Relaxed surfaces of Mn3Pd7 (Cmmm)

Miller indices refer to the conventional cell with roughly a = 3.9 Å, b = 19.7 Å, c = 3.8 Å. A slab's termination, or an adsorbate's site, needn't be the most stable one. Unless it was free, the lattice is the bulk crystal's, which may come from another functional.

A (151) slab (15 Mn and 35 Pd atoms, net moment 24.8 μB), relaxed in r2SCAN:
50
Lattice="5.4825 0 0 -1.5318 12.0215 0 0 0 23.3613" pbc="T T F"
Pd 1.427 0.841 7.172
Pd 4.157 0.855 7.181
Mn 0.008 3.173 7.205
Pd 2.743 3.254 7.222
Pd 1.238 5.566 7.21
Pd -0.088 8.046 7.186
Pd 2.666 8.045 7.185
Pd 4.031 10.437 7.182
Mn 4.006 5.708 7.263
Mn 1.283 10.452 7.252
Mn 2.816 1.618 9.37
Pd 4.148 4.059 9.417
Pd 2.721 6.488 9.445
Pd 1.336 8.895 9.431
Mn 4.075 8.898 9.403
Pd -0.064 11.316 9.442
Pd 2.687 11.303 9.43
Pd 0.082 1.706 9.458
Mn 1.412 4.142 9.474
Pd -0.023 6.499 9.451
Mn 0.132 0.068 11.664
Pd 2.87 0.151 11.704
Pd 1.471 2.498 11.661
Mn 4.212 2.573 11.699
Pd 0.06 4.922 11.684
Pd 2.803 4.941 11.693
Mn 1.401 7.343 11.687
Pd 4.144 7.336 11.688
Pd -0.004 9.735 11.675
Pd 2.74 9.749 11.687
Pd 4.26 0.947 13.904
Pd 0.125 3.371 13.928
Pd 2.868 3.361 13.914
Pd 1.47 5.774 13.933
Pd 0.086 8.182 13.936
Pd 2.823 8.173 13.931
Mn 1.392 10.521 13.889
Mn 1.528 1.026 13.993
Mn 4.216 5.78 13.98
Pd -1.343 10.618 13.955
Mn 1.519 4.206 16.114
Mn 4.28 8.969 16.107
Pd 0.067 11.422 16.15
Pd 0.176 1.795 16.176
Pd 2.911 1.81 16.182
Pd 4.256 4.227 16.183
Pd 0.142 6.629 16.192
Pd 2.888 6.621 16.188
Pd 1.57 9.115 16.167
Mn 2.797 11.501 16.156

A (010) slab (6 Mn and 14 Pd atoms, net moment 9.4 μB), relaxed in r2SCAN:
20
Lattice="3.8309 0 0 0 3.9221 0 0 0 32.1385" pbc="T T F"
Pd 1.915 0 7.16
Mn 0 1.961 7.26
Pd 1.915 1.961 9.146
Pd 0 0 9.154
Pd 1.915 0 11.135
Mn 0 1.961 11.128
Pd 0 0 13.1
Pd 1.915 1.961 13.114
Mn 0 1.961 15.001
Pd 1.915 0 15.116
Pd 1.915 1.961 17.016
Mn 0 0 17.11
Pd 1.915 0 19.015
Pd 0 1.961 19.027
Mn 0 0 21.019
Pd 1.915 1.961 20.993
Pd 1.915 0 22.991
Pd 0 1.961 22.988
Mn 0 0 24.868
Pd 1.915 1.961 24.985

A (171) slab (18 Mn and 42 Pd atoms, net moment 29.5 μB), relaxed in r2SCAN with the first 24 atoms held:
60
Lattice="5.4825 0 0 1.145 13.7688 0 0 0 25.6858" pbc="T T F"
Pd 2.741 5.659 10.672
Pd 5.483 5.669 10.681
Pd 1.338 8.038 11.072
Mn 4.08 8.049 11.083
Pd 2.677 10.414 11.47
Pd 5.418 10.424 11.479
Mn 1.274 12.735 11.813
Pd 4.015 12.815 11.891
Pd 1.467 1.363 12.23
Mn 4.209 1.431 12.296
Pd 2.806 3.759 12.647
Pd 5.547 3.75 12.638
Mn 1.403 6.14 13.049
Pd 4.144 6.129 13.038
Pd 2.741 8.514 13.445
Pd 5.483 8.505 13.436
Mn 4.08 10.825 13.779
Pd 1.338 10.906 13.857
Pd 5.418 13.222 14.196
Mn 2.677 13.29 14.262
Pd 2.87 1.841 14.604
Pd 5.611 1.85 14.614
Pd 1.467 4.22 15.004
Mn 4.209 4.231 15.015
Pd 1.231 11.839 7.215
Mn 3.962 11.927 7.3
Pd 1.432 0.481 7.545
Pd 4.165 0.496 7.556
Mn 5.498 2.774 7.944
Pd 2.753 2.845 7.965
Pd 1.252 5.126 8.322
Mn 4.02 5.258 8.4
Pd 2.669 7.574 8.723
Pd 5.39 7.575 8.726
Pd 4.024 9.926 9.02
Mn 1.283 9.945 9.094
Pd 2.617 12.318 9.532
Pd 5.365 12.305 9.515
Mn 2.817 0.871 9.828
Pd 0.081 0.943 9.935
Mn 1.421 3.347 10.329
Pd 4.156 3.269 10.266
Pd 2.826 6.588 15.389
Pd 5.571 6.598 15.4
Mn 1.4 8.912 15.739
Pd 4.14 8.998 15.802
Pd 2.758 11.366 16.123
Mn 5.498 11.386 16.215
Pd 1.317 13.739 16.608
Pd 4.045 13.762 16.625
Mn 1.522 2.318 16.919
Pd 4.262 2.358 16.965
Pd 2.893 4.693 17.359
Pd 5.627 4.7 17.366
Mn 4.285 7.021 17.672
Pd 1.583 7.137 17.75
Pd 5.561 9.388 18.096
Mn 2.817 9.51 18.112
Pd 4.174 11.734 18.441
Pd 1.427 11.725 18.457

A (171) slab (18 Mn and 42 Pd atoms, net moment 29.5 μB), relaxed in r2SCAN:
60
Lattice="5.4825 0 0 1.145 13.7688 0 0 0 25.7377" pbc="T T F"
Pd 4.137 3.318 7.245
Mn 1.4 3.387 7.343
Pd 2.744 5.707 7.6
Pd 5.505 5.706 7.605
Pd 1.37 8.045 7.967
Mn 4.105 8.029 8.041
Pd 2.708 10.417 8.335
Pd 5.436 10.43 8.346
Mn 1.281 12.715 8.718
Pd 4.01 12.788 8.757
Pd 1.366 1.307 9.048
Mn 4.129 1.432 9.095
Pd 2.776 3.748 9.562
Pd 5.522 3.742 9.561
Mn 1.401 6.143 9.914
Pd 4.143 6.127 9.957
Pd 2.747 8.521 10.34
Pd 5.499 8.508 10.324
Mn 4.095 10.826 10.626
Pd 1.358 10.897 10.723
Pd 5.431 13.236 11.035
Mn 2.693 13.288 11.126
Pd 2.859 1.835 11.467
Pd 5.602 1.845 11.478
Pd 1.462 4.23 11.906
Mn 4.204 4.226 11.924
Pd 2.8 6.598 12.294
Pd 5.545 6.608 12.306
Mn 1.405 8.915 12.658
Pd 4.144 8.993 12.704
Pd 2.744 11.312 13.025
Mn 5.486 11.384 13.069
Pd 1.335 13.697 13.429
Pd 4.08 13.713 13.437
Mn 1.536 2.32 13.812
Pd 4.279 2.309 13.833
Pd 2.882 4.702 14.275
Pd 5.618 4.692 14.269
Mn 4.191 7.011 14.602
Pd 1.454 7.075 14.697
Pd 5.531 9.41 15.003
Mn 2.796 9.474 15.102
Pd 1.391 11.799 15.4
Pd 4.137 11.792 15.382
Pd 1.594 0.403 15.774
Mn 4.34 0.401 15.836
Pd 2.954 2.788 16.182
Pd 5.705 2.786 16.181
Mn 1.609 5.102 16.621
Pd 4.377 5.23 16.7
Pd 2.887 7.518 16.977
Mn 5.606 7.592 17.009
Pd 1.445 9.876 17.376
Pd 4.179 9.893 17.383
Mn 2.778 12.251 17.686
Pd 5.514 12.263 17.764
Pd 0.242 0.836 18.144
Pd 2.984 0.83 18.145
Mn 4.338 3.144 18.384
Pd 1.602 3.242 18.503

A (131) slab (15 Mn and 35 Pd atoms, net moment 24.5 μB), relaxed in r2SCAN with the first 18 atoms held:
50
Lattice="5.4825 0 0 1.2739 10.6993 0 0 0 26.4403" pbc="T T F"
Pd 4.273 2.806 11.174
Mn 1.532 2.894 11.21
Mn 2.935 0.424 11.667
Pd 0.193 0.528 11.71
Pd 5.611 8.839 12.2
Pd 2.87 8.851 12.205
Mn 1.532 6.497 12.71
Pd 4.273 6.483 12.704
Pd 2.935 4.136 13.211
Pd 5.676 4.124 13.206
Pd 1.596 1.753 13.704
Mn 4.338 1.841 13.74
Mn 1.532 10.07 14.197
Pd 4.273 10.174 14.24
Pd 2.935 7.786 14.73
Pd 5.676 7.798 14.735
Pd 1.596 5.431 15.234
Mn 4.338 5.444 15.24
Pd 1.514 0.188 7.211
Pd 4.283 0.17 7.211
Pd 4.18 8.538 7.683
Mn 1.435 8.609 7.72
Pd 2.808 6.229 8.163
Pd 5.54 6.232 8.164
Pd 1.371 3.828 8.686
Mn 4.147 3.955 8.705
Mn 5.624 1.467 9.112
Pd 2.887 1.598 9.151
Pd 2.826 9.9 9.692
Pd 5.552 9.905 9.701
Pd 1.474 7.533 10.184
Mn 4.212 7.526 10.161
Pd 2.854 5.176 10.689
Pd 5.594 5.192 10.693
Pd 2.989 3.083 15.729
Pd 5.73 3.097 15.735
Pd 4.387 0.716 16.217
Mn 1.649 0.813 16.283
Mn 4.314 9.018 16.701
Pd 1.579 9.117 16.746
Pd 3.032 6.696 17.321
Pd 5.779 6.673 17.328
Mn 1.644 4.382 17.736
Pd 4.378 4.384 17.77
Pd 0.301 2.036 18.257
Pd 3.032 2.044 18.261
Pd 2.974 10.407 18.739
Mn 5.723 10.494 18.729
Mn 1.75 8.035 19.113
Pd 4.528 8.202 19.148

A (131) slab (15 Mn and 35 Pd atoms, net moment 24.8 μB), relaxed in r2SCAN:
50
Lattice="5.4825 0 0 1.2739 10.6993 0 0 0 26.4745" pbc="T T F"
Mn 5.367 3.541 7.308
Pd 2.579 3.659 7.358
Pd 1.362 1.272 7.683
Pd 4.09 1.293 7.684
Pd 1.332 9.639 8.19
Mn 4.066 9.653 8.248
Pd 2.731 7.314 8.653
Pd 5.492 7.317 8.658
Pd 4.137 4.969 9.152
Mn 1.384 5.051 9.233
Mn 2.796 2.514 9.682
Pd 5.536 2.636 9.745
Pd 4.21 0.237 10.215
Pd 1.461 0.253 10.223
Mn 1.405 8.583 10.674
Pd 4.146 8.575 10.702
Pd 2.795 6.242 11.212
Pd 5.537 6.23 11.214
Pd 1.462 3.859 11.723
Mn 4.199 3.954 11.735
Mn 5.609 1.477 12.22
Pd 2.871 1.57 12.249
Pd 2.809 9.879 12.732
Pd 5.547 9.889 12.738
Pd 1.468 7.54 13.238
Mn 4.208 7.548 13.244
Pd 2.87 5.191 13.74
Pd 5.605 5.207 13.745
Pd 4.277 2.812 14.233
Mn 1.538 2.895 14.259
Mn 2.946 0.418 14.743
Pd 0.2 0.522 14.757
Pd 2.883 8.848 15.271
Pd 5.62 8.838 15.273
Mn 1.532 6.51 15.814
Pd 4.27 6.498 15.775
Pd 5.683 4.134 16.243
Pd 2.935 4.146 16.255
Pd 1.613 1.751 16.731
Mn 4.353 1.859 16.796
Mn 1.549 10.035 17.244
Pd 4.28 10.119 17.332
Pd 2.926 7.767 17.824
Pd 5.68 7.769 17.831
Mn 4.345 5.409 18.234
Pd 1.6 5.442 18.288
Pd 3.045 3.088 18.786
Pd 5.778 3.112 18.781
Pd 4.571 0.73 19.13
Mn 1.776 0.841 19.172

A (061) slab (15 Mn and 35 Pd atoms, net moment 24.6 μB), relaxed in r2SCAN with the first 18 atoms held:
50
Lattice="3.9221 0 0 1.961 15.1545 0 0 0 26.4851" pbc="T T F"
Pd 1.961 5.921 11.076
Pd 1.961 8.684 11.352
Pd 1.961 11.422 11.6
Pd 1.961 14.166 11.854
Pd 3.922 1.779 12.134
Mn 3.922 4.53 12.397
Pd 3.922 7.223 12.591
Mn 3.922 9.979 12.859
Pd 3.922 12.722 13.112
Mn 1.961 0.253 13.297
Pd 1.961 3.016 13.573
Pd 1.961 5.779 13.849
Pd 1.961 8.517 14.097
Pd 1.961 11.261 14.351
Pd 1.961 14.028 14.631
Mn 3.922 1.625 14.894
Pd 3.922 4.318 15.088
Mn 3.922 7.074 15.357
Pd 3.922 7.453 7.304
Mn 3.922 10.277 7.521
Pd 3.922 13.057 7.693
Mn 1.961 0.637 8.01
Pd 1.961 3.414 8.154
Mn 1.961 6.08 8.361
Pd 1.961 8.819 8.578
Pd 1.961 11.581 8.8
Pd 1.961 14.347 9.048
Pd 3.922 1.94 9.283
Pd 3.922 4.71 9.559
Mn 3.922 7.45 9.925
Pd 3.922 10.145 10.126
Mn 3.922 12.887 10.348
Pd 1.961 0.48 10.622
Mn 1.961 3.168 10.779
Pd 3.922 9.804 15.596
Mn 3.922 12.51 15.797
Pd 1.961 0.125 16.06
Pd 1.961 2.884 16.34
Pd 1.961 5.638 16.572
Pd 1.961 8.366 16.922
Pd 1.961 11.126 17.134
Mn 1.961 13.904 17.418
Pd 3.922 1.421 17.583
Mn 3.922 4.165 17.872
Pd 3.922 6.929 18.086
Mn 3.922 9.639 18.202
Pd 3.922 12.425 18.441
Pd 3.922 15.12 18.782
Pd 1.961 2.739 19.014
Pd 1.961 5.432 19.226

A (191) slab (21 Mn and 49 Pd atoms, net moment 34.2 μB), relaxed in r2SCAN:
70
Lattice="5.4825 0 0 -1.6607 15.8007 0 0 0 27.3617" pbc="T T F"
Pd 4.148 2.642 7.304
Mn 1.408 2.749 7.392
Pd 0.027 4.99 7.927
Pd 2.754 4.991 7.924
Mn 4.108 7.235 8.636
Pd 1.373 7.258 8.569
Pd 1.465 0.514 8.852
Mn 4.202 0.568 8.939
Pd -0.044 9.572 9.229
Pd 2.71 9.561 9.214
Pd 0.062 2.813 9.649
Pd 2.801 2.819 9.654
Mn 1.285 11.792 9.866
Pd 4.012 11.86 9.912
Mn 1.41 5.126 10.278
Pd 4.153 5.116 10.315
Pd 2.517 14.101 10.458
Mn -0.201 14.198 10.555
Pd 0.021 7.421 10.962
Pd 2.751 7.43 10.978
Pd 0.103 0.633 11.266
Pd 2.845 0.634 11.268
Mn 4.097 9.68 11.537
Pd 1.361 9.74 11.64
Pd 1.458 2.96 12.032
Mn 4.201 2.966 12.029
Pd -0.052 12.015 12.229
Mn 2.694 12.063 12.318
Pd 0.063 5.279 12.701
Pd 2.8 5.27 12.684
Pd -1.479 14.313 12.939
Pd 1.269 14.323 12.943
Mn 1.406 7.527 13.322
Pd 4.144 7.595 13.378
Mn 1.533 0.832 13.686
Pd 4.275 0.83 13.681
Mn 0.002 9.923 14.024
Pd 2.745 9.86 13.971
Pd 0.132 3.133 14.422
Pd 2.88 3.142 14.425
Pd 1.336 12.177 14.653
Pd 4.08 12.19 14.668
Mn 4.19 5.387 15.029
Pd 1.455 5.446 15.126
Pd -0.055 14.497 15.329
Mn 2.682 14.504 15.333
Pd 0.045 7.72 15.708
Mn 2.794 7.773 15.812
Pd 0.219 1.019 16.102
Pd 2.959 1.024 16.108
Pd 1.387 10.038 16.381
Pd 4.134 10.035 16.366
Mn 1.606 3.255 16.794
Pd 4.371 3.359 16.904
Pd 2.729 12.337 17.037
Mn -0.008 12.329 17.094
Pd 2.88 5.6 17.444
Mn 0.119 5.667 17.482
Pd -1.405 14.635 17.714
Pd 1.343 14.636 17.716
Pd 1.444 7.888 18.116
Pd 4.179 7.9 18.125
Mn 4.343 1.081 18.415
Pd 1.596 1.146 18.523
Mn 2.774 10.198 18.706
Pd 0.028 10.202 18.783
Pd 1.38 12.472 19.445
Pd 4.121 12.464 19.443
Mn -0.008 14.714 19.96
Pd 2.737 14.83 20.073

A (1 11 1) slab (21 Mn and 49 Pd atoms, net moment 33.9 μB), relaxed in r2SCAN:
70
Lattice="5.4825 0 0 1.0161 18.0213 0 0 0 26.9634" pbc="T T F"
Pd 4.162 2.12 7.317
Mn 1.421 2.195 7.422
Pd 2.756 4.384 8.173
Pd 5.512 4.384 8.177
Pd 2.499 17.851 8.675
Mn 5.237 17.935 8.751
Pd 1.373 6.569 9.039
Mn 4.108 6.543 9.097
Pd 2.816 2.067 9.677
Pd 5.562 2.064 9.676
Pd 2.702 8.792 9.89
Pd 5.428 8.804 9.905
Pd 5.285 15.569 10.074
Mn 2.542 15.584 10.181
Mn 1.424 4.292 10.54
Pd 4.163 4.279 10.572
Mn 1.271 10.958 10.718
Pd 4.001 11.016 10.772
Pd 1.152 17.77 11.085
Pd 3.888 17.766 11.084
Pd 5.507 6.504 11.436
Pd 2.758 6.511 11.457
Pd 2.504 13.2 11.505
Mn 5.269 13.292 11.595
Pd 1.48 1.975 12.065
Mn 4.222 1.973 12.061
Mn 4.093 8.692 12.221
Pd 1.356 8.748 12.315
Pd 3.922 15.449 12.493
Pd 1.178 15.451 12.494
Pd 2.828 4.201 12.958
Pd 5.571 4.21 12.967
Pd 5.417 10.955 13.088
Mn 2.68 10.999 13.167
Mn 2.546 17.711 13.487
Pd 5.288 17.705 13.479
Mn 1.401 6.38 13.788
Pd 4.146 6.434 13.872
Pd 1.252 13.189 13.998
Pd 3.991 13.178 13.989
Pd 0.155 1.938 14.468
Pd 2.9 1.935 14.464
Pd 2.729 8.64 14.642
Mn 5.477 8.69 14.738
Pd 2.599 15.419 14.894
Mn 5.339 15.42 14.898
Mn 4.293 4.094 15.342
Pd 1.578 4.188 15.454
Pd 1.319 10.884 15.496
Pd 4.058 10.89 15.513
Pd 1.199 17.643 15.884
Pd 3.938 17.642 15.883
Mn 2.809 6.429 16.241
Pd 5.568 6.374 16.189
Mn 2.657 13.098 16.426
Pd 5.4 13.109 16.379
Mn 1.533 1.796 16.77
Pd 4.27 1.833 16.89
Pd 4.132 8.589 17.048
Pd 1.382 8.6 17.063
Pd 1.257 15.32 17.289
Pd 4.004 15.321 17.287
Mn 5.456 10.827 17.846
Pd 2.709 10.825 17.917
Mn 5.337 17.48 18.2
Pd 2.594 17.561 18.296
Pd 1.32 13.008 18.793
Pd 4.058 13.012 18.79
Mn 2.661 15.204 19.532
Pd 5.402 15.286 19.656

A (1 11 1) slab (21 Mn and 49 Pd atoms, net moment 34.3 μB), relaxed in r2SCAN:
70
Lattice="5.4825 0 0 1.0161 18.0213 0 0 0 24.4926" pbc="T T F"
Pd 5.44 6.566 7.247
Pd 2.696 6.561 7.262
Pd 2.62 13.213 7.511
Mn 5.365 13.267 7.616
Pd 1.484 1.893 7.772
Mn 4.219 2.026 7.876
Mn 4.047 8.66 8.081
Pd 1.298 8.751 8.14
Pd 1.22 15.482 8.347
Pd 3.988 15.482 8.352
Pd 2.835 4.186 8.581
Pd 5.574 4.209 8.602
Pd 5.296 10.9 8.899
Mn 2.583 10.998 8.963
Pd 5.329 17.723 9.108
Mn 2.586 17.698 9.188
Mn 1.38 6.412 9.518
Pd 4.12 6.412 9.606
Pd 1.252 13.165 9.866
Pd 3.997 13.164 9.866
Pd 0.145 1.916 10.127
Pd 2.873 1.917 10.146
Pd 2.732 8.656 10.461
Mn 5.469 8.697 10.544
Pd 2.626 15.422 10.727
Mn 5.368 15.421 10.706
Mn 4.217 4.093 10.956
Pd 1.474 4.168 11.073
Pd 1.308 10.88 11.366
Pd 4.05 10.9 11.382
Pd 3.983 17.641 11.589
Pd 1.23 17.653 11.607
Pd 5.532 6.349 11.934
Mn 2.793 6.404 12.003
Mn 2.678 13.125 12.242
Pd 5.421 13.122 12.25
Mn 1.546 1.808 12.488
Pd 4.288 1.873 12.554
Pd 1.365 8.603 12.901
Pd 4.117 8.591 12.882
Pd 1.301 15.346 13.118
Pd 4.045 15.359 13.132
Pd 2.86 4.053 13.418
Mn 5.602 4.117 13.52
Pd 2.725 10.818 13.764
Mn 5.467 10.826 13.799
Mn 5.369 17.54 13.943
Pd 2.622 17.586 14.032
Pd 1.455 6.308 14.342
Pd 4.196 6.308 14.357
Pd 1.364 13.074 14.63
Pd 4.094 13.075 14.634
Pd 0.22 1.806 14.882
Mn 2.961 1.807 14.974
Mn 2.764 8.536 15.307
Pd 5.501 8.522 15.382
Mn 2.773 15.248 15.514
Pd 5.549 15.341 15.605
Pd 1.493 4.035 15.899
Pd 4.242 4.012 15.875
Pd 1.368 10.765 16.158
Pd 4.124 10.763 16.161
Pd 4.065 17.488 16.352
Mn 1.313 17.586 16.412
Mn 5.593 6.19 16.623
Pd 2.851 6.312 16.707
Mn 5.471 12.981 16.867
Pd 2.73 13.048 16.997
Pd 1.649 1.663 17.227
Pd 4.387 1.657 17.245

A (191) slab (21 Mn and 49 Pd atoms, net moment 34.9 μB), relaxed in r2SCAN:
70
Lattice="5.4825 0 0 -1.6607 15.8007 0 0 0 25.9526" pbc="T T F"
Pd 1.429 10.133 7.276
Pd 4.158 10.131 7.273
Mn 1.458 3.281 7.604
Pd 4.196 3.303 7.642
Mn 0.042 12.337 7.933
Pd 2.792 12.39 7.876
Pd 2.709 5.52 8.168
Mn 0.006 5.649 8.273
Pd -1.319 14.675 8.506
Pd 1.4 14.68 8.517
Pd 1.41 7.881 8.808
Pd 4.159 7.878 8.804
Mn 4.425 1.101 9.119
Pd 1.686 1.183 9.135
Pd 0.054 10.178 9.601
Mn 2.797 10.231 9.567
Pd 0.196 3.397 9.903
Mn 2.936 3.512 9.98
Pd 1.422 12.524 10.258
Pd 4.157 12.533 10.272
Pd 1.484 5.778 10.589
Pd 4.229 5.763 10.579
Mn 0.035 14.777 10.83
Pd 2.779 14.851 10.925
Mn 0.107 8.058 11.231
Pd 2.85 8.082 11.229
Pd 3.026 1.306 11.544
Mn 0.295 1.349 11.643
Pd 1.452 10.389 11.979
Pd 4.187 10.381 11.969
Pd 1.602 3.627 12.305
Pd 4.343 3.639 12.32
Mn 2.8 12.639 12.615
Pd 0.058 12.702 12.674
Pd 0.192 5.932 12.98
Mn 2.933 5.938 12.978
Pd -1.329 14.967 13.273
Mn 1.414 15.024 13.332
Pd 1.522 8.232 13.636
Pd 4.262 8.241 13.65
Pd 1.682 1.49 13.981
Pd 4.419 1.481 13.972
Mn 0.093 10.515 14.3
Pd 2.845 10.565 14.411
Mn 0.279 3.815 14.741
Pd 3.018 3.787 14.721
Pd 1.433 12.822 15.02
Mn -1.303 12.887 15.114
Pd 1.637 6.098 15.381
Pd 4.376 6.09 15.375
Pd 0.052 15.142 15.672
Pd 2.794 15.148 15.685
Mn 2.93 8.352 15.97
Pd 0.19 8.473 16.054
Pd 0.334 1.688 16.347
Mn 3.077 1.638 16.394
Pd 4.188 10.688 16.825
Mn 1.447 10.768 16.819
Pd 1.71 3.993 17.165
Pd 4.455 3.984 17.157
Pd 0.048 12.997 17.432
Pd 2.806 12.991 17.424
Mn 0.376 6.219 17.678
Pd 3.159 6.354 17.792
Mn -1.319 15.322 18.017
Pd 1.419 15.274 18.072
Pd 1.665 8.569 18.314
Mn 4.412 8.586 18.345
Pd 1.71 1.732 18.677
Pd 4.447 1.732 18.679

A (041) slab (12 Mn and 28 Pd atoms, net moment 19.2 μB), relaxed in r2SCAN with the first 16 atoms held:
40
Lattice="3.9221 0 0 1.961 12.5012 0 0 0 26.0879" pbc="T T F"
Mn 1.961 4.73 10.802
Pd 1.961 1.981 11.094
Pd 3.922 11.716 11.372
Pd 3.922 8.976 11.671
Pd 3.922 6.243 11.976
Pd 3.922 3.481 12.258
Mn 3.922 0.718 12.539
Pd 1.961 10.552 12.894
Mn 1.961 7.814 13.194
Pd 1.961 5.059 13.482
Mn 1.961 2.382 13.829
Pd 3.922 12.135 14.122
Pd 3.922 9.368 14.399
Pd 3.922 6.628 14.699
Pd 3.922 3.896 15.003
Pd 3.922 1.133 15.285
Mn 1.961 12.496 7.321
Pd 1.961 9.784 7.515
Mn 1.961 7.055 7.891
Pd 1.961 4.267 8.186
Pd 1.961 1.571 8.275
Pd 3.922 11.321 8.589
Pd 3.922 8.564 8.903
Pd 3.922 5.814 9.221
Mn 3.922 3.053 9.487
Pd 3.922 0.41 9.874
Mn 1.961 10.158 10.157
Pd 1.961 7.419 10.478
Mn 1.961 10.876 15.569
Pd 1.961 8.187 15.898
Mn 1.961 5.448 16.23
Pd 1.961 2.73 16.533
Mn 1.961 0.07 16.887
Pd 3.922 9.791 17.147
Pd 3.922 7.045 17.466
Pd 3.922 4.286 17.714
Pd 3.922 1.518 17.986
Pd 1.961 11.317 18.177
Mn 1.961 8.532 18.479
Pd 1.961 5.843 18.82

A (021) slab (9 Mn and 21 Pd atoms, net moment 14.4 μB), relaxed in r2SCAN with the first 12 atoms held:
30
Lattice="3.9221 0 0 1.961 10.5949 0 0 0 25.3361" pbc="T T F"
Mn 1.961 2.81 10.712
Pd 1.961 8.987 11.053
Pd 3.922 4.596 11.404
Pd 1.961 0.26 11.777
Mn 1.961 6.449 12.123
Pd 3.922 2.029 12.463
Pd 3.922 8.283 12.834
Pd 1.961 3.892 13.185
Mn 1.961 10.058 13.522
Pd 3.922 5.743 13.903
Mn 1.961 1.425 14.283
Pd 1.961 7.602 14.624
Mn 1.961 4.192 7.333
Pd 3.922 5.999 7.839
Pd 1.961 1.615 8.34
Mn 1.961 7.805 8.595
Pd 3.922 3.404 8.887
Pd 3.922 9.638 9.186
Pd 1.961 5.307 9.649
Mn 3.922 0.812 9.93
Pd 3.922 7.148 10.324
Pd 3.922 3.201 14.956
Pd 3.922 9.499 15.36
Mn 1.961 5.035 15.688
Pd 3.922 0.666 16.003
Pd 3.922 6.951 16.443
Pd 1.961 2.519 16.725
Mn 1.961 8.665 17.004
Pd 3.922 4.359 17.397
Pd 1.961 6.148 18.063
